Relaxed structures: F-43m ZnSe(110) on Imma NiFe2O4(100) [spinel (110)]

2 cells of ZnSe(110) on 1 of NiFe2O4(100), with [001] along [010]; the film is strained by +3.9% and +3.2% in the plane and −2.2% along its normal. The learned potential PET-MAD placed the film on the substrate, for up to three pairs of terminations. DFT then relaxed up to 6 Å on each side of the interface, with the rest of the substrate held and the rest of the film rigid, and the same atoms of each slab alone.

The interface (32 Fe, 16 Ni, 64 O, 20 Se and 20 Zn atoms), relaxed in r2SCAN+rVV10:
152
Lattice="5.8651 0 0 0 8.24 0 0 0 56" pbc="T T F"
O 1.465 0.147 6.929
O 1.466 3.674 7.027
Fe 1.467 1.888 7.175
Ni 0.124 4.22 8.442
Ni 2.807 4.217 8.443
Fe 1.465 7.283 8.417
O 0.019 2.108 8.524
O 2.912 2.106 8.522
O 2.942 6.171 8.521
O 5.851 6.173 8.521
Fe 4.398 1.181 8.87
O 4.397 4.178 9.749
Fe 4.396 6.181 9.756
O 1.465 3.995 9.921
O 1.466 0.167 9.991
Fe 1.463 2.086 10.03
O 4.398 8.116 10.05
O 0.056 2.063 11.42
O 2.875 2.063 11.419
Fe 4.398 3.228 11.375
Fe 1.466 5.121 11.411
O 3.042 6.158 11.41
O 5.754 6.158 11.411
Ni 0.018 8.196 11.431
Ni 2.915 8.197 11.431
O 1.466 0.069 12.818
O 4.399 8.171 12.818
Fe 1.466 2.06 12.876
O 1.466 4.051 12.934
O 4.399 4.189 12.934
Fe 4.399 6.18 12.876
Fe 4.399 1.01 14.342
O 0.079 2.079 14.342
O 2.854 2.079 14.342
Ni 0 4.12 14.342
Ni 2.933 4.12 14.342
O 3.011 6.16 14.342
O 5.787 6.16 14.342
Fe 1.466 7.23 14.342
Fe 1.466 2.06 15.808
O 1.466 4.051 15.75
O 4.399 4.189 15.75
Fe 4.399 6.18 15.808
O 1.466 0.069 15.866
O 4.399 8.171 15.866
Ni 0 0 17.274
Ni 2.933 0 17.274
O 0.079 2.041 17.274
O 2.854 2.041 17.274
Fe 4.399 3.11 17.274
Fe 1.466 5.13 17.274
O 3.011 6.2 17.274
O 5.787 6.2 17.274
O 1.466 0.069 18.682
Fe 1.466 2.06 18.74
Fe 4.399 6.18 18.74
O 4.399 8.171 18.682
O 1.466 4.051 18.798
O 4.399 4.189 18.798
Fe 4.399 1.01 20.206
O 0.079 2.079 20.206
O 2.854 2.079 20.206
Ni 0 4.12 20.206
Ni 2.933 4.12 20.206
O 3.011 6.16 20.206
O 5.787 6.16 20.206
Fe 1.466 7.23 20.206
O 1.466 4.051 21.614
O 4.399 4.189 21.614
O 1.466 0.069 21.73
Fe 1.466 2.06 21.672
Fe 4.399 6.18 21.672
O 4.399 8.171 21.73
Ni 0 0 23.138
Ni 2.933 0 23.138
O 0.079 2.041 23.138
O 2.854 2.041 23.138
Fe 4.399 3.11 23.138
Fe 1.466 5.13 23.138
O 3.011 6.2 23.138
O 5.787 6.2 23.138
O 1.466 0.069 24.546
O 4.399 8.171 24.546
Fe 1.466 2.06 24.604
Fe 4.399 6.18 24.604
O 1.466 4.051 24.662
O 4.399 4.189 24.662
O 5.817 6.173 26.043
Fe 4.389 1.03 26.07
O 0.087 2.068 26.102
O 2.835 2.071 26.06
Ni 0.012 4.106 26.066
Ni 2.919 4.105 26.06
O 2.996 6.174 26.055
Fe 1.475 7.277 26.094
O 4.391 4.209 27.419
Fe 4.418 6.193 27.438
O 1.468 4.025 27.526
O 4.398 8.167 27.601
O 1.476 0.052 27.682
Fe 1.455 2.047 27.704
O 2.905 1.974 28.915
Fe 4.35 3.048 28.882
O 3.011 6.198 28.937
O 5.818 6.165 28.901
Fe 1.491 5.147 28.989
Ni 5.85 8.221 29
Ni 2.977 0.009 29.089
O 0.031 2.011 29.111
Fe 4.38 5.88 30.257
O 4.516 4.08 30.406
O 4.521 7.784 30.459
Zn 0.22 2.716 31.142
Se 1.673 0.636 31.367
Se 1.405 4.844 31.467
Zn 5.721 7.596 31.99
Se 4.515 2.463 33.246
Zn 3.028 4.412 33.237
Zn 3 0.502 33.425
Se 4.303 6.604 33.577
Se 1.46 0.459 35.335
Zn 0.034 2.523 35.28
Se 1.533 4.523 35.269
Zn 0.144 6.576 35.373
Zn 3.004 0.43 37.261
Se 4.427 2.49 37.26
Zn 3.004 4.55 37.261
Se 4.427 6.609 37.26
Se 1.495 0.429 39.212
Zn 0.071 2.49 39.212
Se 1.495 4.55 39.212
Zn 0.071 6.61 39.212
Zn 3.004 0.43 41.164
Se 4.427 2.49 41.163
Zn 3.004 4.55 41.164
Se 4.427 6.609 41.163
Se 1.495 0.429 43.115
Zn 0.071 2.49 43.116
Se 1.495 4.55 43.115
Zn 0.071 6.61 43.116
Zn 3.013 0.436 45.045
Zn 3.013 4.556 45.045
Se 4.441 2.495 45.075
Se 4.441 6.615 45.075
Se 1.493 0.439 47.016
Se 1.493 4.559 47.016
Zn 0.074 2.5 47.077
Zn 0.074 6.62 47.077
Zn 3.424 0.441 48.463
Zn 3.424 4.561 48.463
Se 4.521 2.501 49.06
Se 4.521 6.621 49.06

The strained slab of F-43m ZnSe(110) alone (20 Se and 20 Zn atoms), relaxed in r2SCAN+rVV10:
40
Lattice="5.8651 0 0 0 8.24 0 0 0 32" pbc="T T F"
Se 1.574 0.438 7.128
Se 1.575 4.558 7.129
Zn 0.481 2.498 7.727
Zn 0.48 6.617 7.726
Zn 2.994 0.436 9.111
Zn 2.994 4.557 9.112
Se 4.412 2.496 9.175
Se 4.411 6.615 9.174
Se 1.496 0.432 11.113
Zn 0.068 2.493 11.143
Se 1.496 4.552 11.114
Zn 0.068 6.612 11.141
Zn 2.989 0.427 13.072
Se 4.413 2.486 13.072
Zn 2.989 4.547 13.072
Se 4.413 6.606 13.072
Se 1.48 0.426 15.023
Zn 0.057 2.487 15.024
Se 1.48 4.546 15.023
Zn 0.057 6.607 15.024
Zn 2.989 0.427 16.976
Se 4.413 2.486 16.975
Zn 2.989 4.547 16.976
Se 4.413 6.606 16.975
Se 1.48 0.426 18.927
Zn 0.057 2.487 18.927
Se 1.48 4.546 18.927
Zn 0.057 6.607 18.927
Zn 2.998 0.433 20.857
Se 4.427 2.492 20.887
Zn 2.998 4.553 20.857
Se 4.427 6.612 20.887
Se 1.478 0.436 22.827
Se 1.478 4.556 22.827
Zn 0.059 2.497 22.889
Zn 0.059 6.617 22.889
Zn 3.41 0.438 24.274
Zn 3.41 4.558 24.274
Se 4.506 2.498 24.872
Se 4.506 6.618 24.872
